Relaxed structures: R-3m RbLaO2(10-14) on Fm-3m AgCl(100)

1 cell of RbLaO2(10-14) on 2 of AgCl(100), with [1-210] along [011]; the film is strained by +4.5% and +0.0% in the plane and −1.4% along its normal. The learned potential PET-MAD placed the film on the substrate, for up to three pairs of terminations. DFT then relaxed up to 6 Å on each side of the interface, with the rest of the substrate held and the rest of the film rigid, and the same atoms of each slab alone.

The interface (16 Ag, 16 Cl, 7 La, 14 O and 7 Rb atoms), relaxed in r2SCAN+rVV10:
60
Lattice="3.8906 0 0 0 7.7811 0 0 0 51.84" pbc="T T F"
Cl 0.009 0.025 6.666
Cl 0.009 3.916 6.666
Ag 1.954 1.965 6.876
Ag 1.954 5.856 6.876
Ag 0.022 0.02 9.445
Ag 0.022 3.911 9.445
Cl 1.968 1.969 9.574
Cl 1.968 5.86 9.574
Cl 0 0 12.294
Ag 1.945 1.945 12.294
Cl 0 3.891 12.294
Ag 1.945 5.836 12.294
Ag 0 0 15.045
Cl 1.945 1.945 15.045
Ag 0 3.891 15.045
Cl 1.945 5.836 15.045
Cl 0 0 17.796
Ag 1.945 1.945 17.796
Cl 0 3.891 17.796
Ag 1.945 5.836 17.796
Ag 0 0 20.547
Cl 1.945 1.945 20.547
Ag 0 3.891 20.547
Cl 1.945 5.836 20.547
Ag 1.931 6.007 23.235
Ag 1.931 2.011 23.288
Cl 3.878 3.979 23.251
Cl 3.876 0.127 23.434
Ag 3.872 3.98 25.961
Cl 1.926 5.898 25.95
Cl 1.927 2.121 26.079
Ag 3.872 7.765 26.692
O 3.871 0.252 28.914
Rb 1.928 5.595 29.003
La 1.925 1.762 29.071
O 3.871 3.293 29.34
O 1.925 1.923 31.417
La 3.87 3.511 31.697
Rb 3.87 7.385 31.681
O 1.925 5.059 31.945
O 3.871 3.688 34.117
Rb 1.924 1.379 34.357
La 1.925 5.266 34.354
O 3.868 6.847 34.592
O 1.926 5.468 36.766
Rb 3.869 3.159 37.007
La 3.87 7.046 37.004
O 1.923 0.845 37.242
O 3.871 7.247 39.416
La 1.925 1.044 39.654
Rb 1.924 4.938 39.657
O 3.868 2.624 39.892
O 1.927 1.219 42.074
La 3.867 2.75 42.342
Rb 3.872 6.724 42.276
O 1.923 4.358 42.57
O 3.871 2.969 44.674
La 1.921 4.643 44.848
O 3.864 6.033 44.962
Rb 1.93 0.701 45.142

The strained slab of R-3m RbLaO2(10-14) alone (7 La, 14 O and 7 Rb atoms), relaxed in r2SCAN+rVV10:
28
Lattice="3.8906 0 0 0 7.7811 0 0 0 30.24" pbc="T T F"
Rb 1.925 5.535 7.027
O 3.868 0.196 7.156
La 1.923 1.594 7.274
O 3.868 3.243 7.436
O 1.924 1.858 9.548
La 3.869 3.469 9.788
Rb 3.87 7.308 9.855
O 1.925 4.998 10.037
O 3.871 3.607 12.231
Rb 1.923 1.298 12.472
La 1.924 5.185 12.469
O 3.868 6.766 12.707
O 1.926 5.386 14.881
Rb 3.869 3.077 15.122
La 3.869 6.964 15.119
O 1.922 0.764 15.357
O 3.871 7.165 17.531
La 1.924 0.962 17.769
Rb 1.923 4.856 17.772
O 3.868 2.543 18.007
O 1.926 1.137 20.189
Rb 3.872 6.643 20.391
La 3.866 2.669 20.457
O 1.922 4.276 20.685
O 3.87 2.887 22.789
La 1.92 4.561 22.962
O 3.863 5.951 23.077
Rb 1.929 0.62 23.256
